Computed properties of Hf2Zr2S3O3 (Cm)

This crystal was derived from HfZrS3 (C2/m; itself a constructed crystal) by replacing 50% of the S by O in an ordered pattern.

Structure relaxed by r2SCAN in the program VASP. Relaxed separately: PBEsol (VASP) and the machine-learned potential MACE-MPA-0.

Computing times, on virtual CPUs of a shared Intel Xeon server
Method | k-points | One run
r2SCAN (VASP) | 6×6×6 | not given
r2SCAN (GPAW) | 6×6×6 | 8.2 min on 8 CPUs
PBEsol (VASP) | 6×6×6 | not given
MS-PBEl (VASP) | 6×6×6 | not given
MACE-MPA-0 | n/a | under 1 s on 1 CPU
One run is the wall time to compute the 10-atom cell from scratch, at fixed geometry with those k-points, plus any analysis of its bands, orbitals and charges, which differs between methods.

The formation energy's elemental references include the S8 molecule. The density of states is a broadened average over interpolated bands, and can be 20% or more from the value at the Fermi level itself.

Monoclinic, Cm (No. 8), with a = 5.898 Å, b = 9.883 Å, c = 5.791 Å, β = 110.0°
S 2a (0.208, 0, 0.703), 4b (0.289, 0.191, 0.288)
O 2a (0.678, 0, 0.172), 4b (0.251, 0.349, 0.793)
Zr 2a (0.013, 0, 0.046), 2a (0.558, 0, 0.491)
Hf 4b (0.481, 0.181, 0.964)

At 0 K, MACE-MPA-0 finds no imaginary vibration in a supercell of 80 atoms.

Property | r2SCAN | PBEsol | MACE-MPA-0
Formation energy (eV/atom) | −2.443 | −2.312 | −2.282
Volume per atom (Å³) | 15.86 | 15.52 | 15.81
Bulk modulus (GPa) | n/a | n/a | 78
Density of states within 0.4 eV of E_F (states/eV per atom) | 0.36 | 0.42 | n/a

It has no band gap in r2SCAN, and the states at the Fermi level are mainly Zr d and Hf d.